Relaxed structures: AgMnInTe3

In AgMnInTe3, one Te atom in 18 (next to 1 Ag, 1 In and 2 Mn) was replaced by Se or I. All runs used one cell of 36 atoms, in which the atoms and the lattice relaxed.

Se substituting for Te (next to 1 Ag, 1 In and 2 Mn) in AgMnInTe3 (P1), 1 in 18, spin-polarized, relaxed in r2SCAN:
36
Lattice="7.4917 6.7824 -0.0118 -4.7679 6.7834 -5.7976 -5.4512 0.0018 11.6216" pbc="T T T"
Te 2.102 11.311 -4.387
Te -1.416 4.524 -2.484
Te -1.415 9.043 -2.443
Mn 3.36 11.316 -2.001
Te 2.722 4.509 -0.629
Te -4.76 6.801 -0.602
Te 2.729 9.05 -0.613
Ag -0.023 4.549 -0.028
Ag -0.015 9.026 -0.003
Ag -0.009 13.52 -0.012
Te -0.621 2.269 1.435
Te -0.633 6.782 1.507
Te -0.615 11.277 1.504
In 4.125 4.521 1.802
In -3.38 6.778 1.841
In 4.136 9.038 1.818
In -3.361 11.293 1.824
Te -4.177 4.501 3.375
Te 3.326 6.782 3.36
Te -4.137 9.045 3.396
Mn 0.635 2.292 3.819
Mn 0.606 6.943 3.914
Mn 0.6 11.14 3.919
Te 0.026 4.58 5.185
Te -7.478 6.732 5.183
Se 0.064 9.043 5.254
Ag -2.713 4.526 5.776
Ag -2.6 9.062 5.774
Te -3.368 2.253 7.22
Te -3.329 6.804 7.232
In -6.073 6.802 7.607
In 1.378 9.049 7.551
Te 0.615 6.802 9.129
Mn -2.102 2.234 9.61
Mn -2.095 6.784 9.626
Ag 2.04 6.799 11.559

Se substituting for Te (next to 1 Ag, 1 In and 2 Mn) in AgMnInTe3 (P1), 1 in 18, spin-polarized, relaxed in PBEsol:
36
Lattice="7.3646 6.6868 0.0102 -4.705 6.6891 -5.7024 -5.3285 0.0057 11.3935" pbc="T T T"
Te 2.094 11.152 -4.289
Te -1.429 4.464 -2.395
Te -1.43 8.913 -2.36
Mn 3.289 11.162 -1.942
Te 2.669 4.449 -0.659
Te -4.693 6.715 -0.653
Te 2.673 8.93 -0.641
Ag -0.014 4.481 -0.027
Ag -0.01 8.899 -0.002
Ag -0.011 13.337 -0.014
Te -0.561 2.23 1.413
Te -0.579 6.684 1.485
Te -0.561 11.123 1.481
In 4.051 4.455 1.78
In -3.329 6.685 1.794
In 4.066 8.909 1.795
Te -4.133 4.438 3.338
Te 3.242 6.686 3.347
Te -4.085 8.921 3.364
Mn 0.627 2.266 3.76
Mn 0.592 6.871 3.855
Mn 0.584 10.972 3.861
Te 0.037 4.533 5.029
Te -7.335 6.638 5.009
Se 0.051 8.923 5.137
Ag -2.642 4.465 5.652
Ag -2.541 8.936 5.661
Te -3.244 2.227 7.089
Te -3.213 6.707 7.099
In -5.959 6.708 7.446
In 1.373 8.924 7.43
In 1.395 4.446 7.475
Te 0.6 6.701 9.007
Mn -2.042 2.209 9.439
Mn -2.042 6.696 9.456
Ag -5.311 0.012 11.337

I substituting for Te (next to 1 Ag, 1 In and 2 Mn) in AgMnInTe3 (P1), 1 in 18, spin-polarized, relaxed in r2SCAN:
36
Lattice="7.5293 6.8609 0.0168 -4.8105 6.8582 -5.8429 -5.457 0.0265 11.7062" pbc="T T T"
Te 2.115 11.468 -4.323
Te -1.426 9.184 -2.464
Te -1.481 4.728 -2.333
Mn -4.16 4.629 -1.934
Te 2.765 4.539 -0.598
Te -4.817 6.904 -0.583
Te 2.773 9.149 -0.61
Ag 0.032 4.546 0.035
Ag 0.019 9.15 -0.034
Te -0.64 6.864 1.409
Te -0.643 11.436 1.413
Te -0.609 2.26 1.463
In 4.166 4.598 1.837
In -3.383 6.844 1.833
In 4.169 9.145 1.829
In -3.386 11.437 1.869
Te -4.136 4.555 3.389
Te 3.38 6.882 3.389
Te -4.142 9.124 3.378
Mn -6.866 4.681 3.742
Mn 0.654 6.794 3.746
Mn 0.657 2.308 3.862
Mn -6.847 9.14 3.873
I -0.069 9.139 5.046
Te 0.041 4.603 5.244
Te -7.497 6.857 5.268
Ag -2.716 4.576 5.844
Ag 4.765 6.892 5.853
Ag -3.125 9.172 5.955
Te -3.231 2.302 7.34
Te -3.36 6.83 7.352
In -6.115 6.906 7.736
In -6.028 2.398 7.849
Te 0.644 6.799 9.27
Mn -2.068 6.861 9.745
Ag 2.072 6.876 11.681

I substituting for Te (next to 1 Ag, 1 In and 2 Mn) in AgMnInTe3 (P1), 1 in 18, spin-polarized, relaxed in PBEsol:
36
Lattice="7.4026 6.7565 0.0313 -4.7433 6.7563 -5.7281 -5.3417 0.0258 11.4436" pbc="T T T"
Te 2.096 11.296 -4.246
Te -1.441 9.031 -2.377
Te -1.514 4.615 -2.295
Mn 3.303 6.753 -1.905
Mn 3.273 11.303 -1.883
Te 2.692 4.484 -0.652
Te -4.732 6.799 -0.65
Te 2.699 9.021 -0.638
Ag 0.013 4.495 0.002
Ag 0.01 9.002 -0.03
Ag -0.019 13.501 -0.001
Te -0.557 2.236 1.422
Te -0.584 6.76 1.411
Te -0.577 11.246 1.423
In 4.076 4.52 1.791
In -3.334 6.75 1.784
In 4.095 9.004 1.799
Te -4.097 4.487 3.344
Te -4.106 9.002 3.335
Te 3.297 6.77 3.366
Mn 0.646 6.739 3.721
Mn 0.653 11.331 3.743
Mn 0.648 2.276 3.774
Te 0.046 4.537 5.07
Te -7.388 6.77 5.071
I -0.027 9.008 5.053
Ag -2.644 4.506 5.692
Ag -2.964 9.024 5.808
Te -3.114 2.251 7.157
Te -3.248 6.717 7.185
In 1.417 4.512 7.533
In -6.005 6.802 7.525
In -5.857 2.359 7.716
Te 0.606 6.738 9.079
Mn -1.996 2.26 9.508
Ag 2.053 6.779 11.418
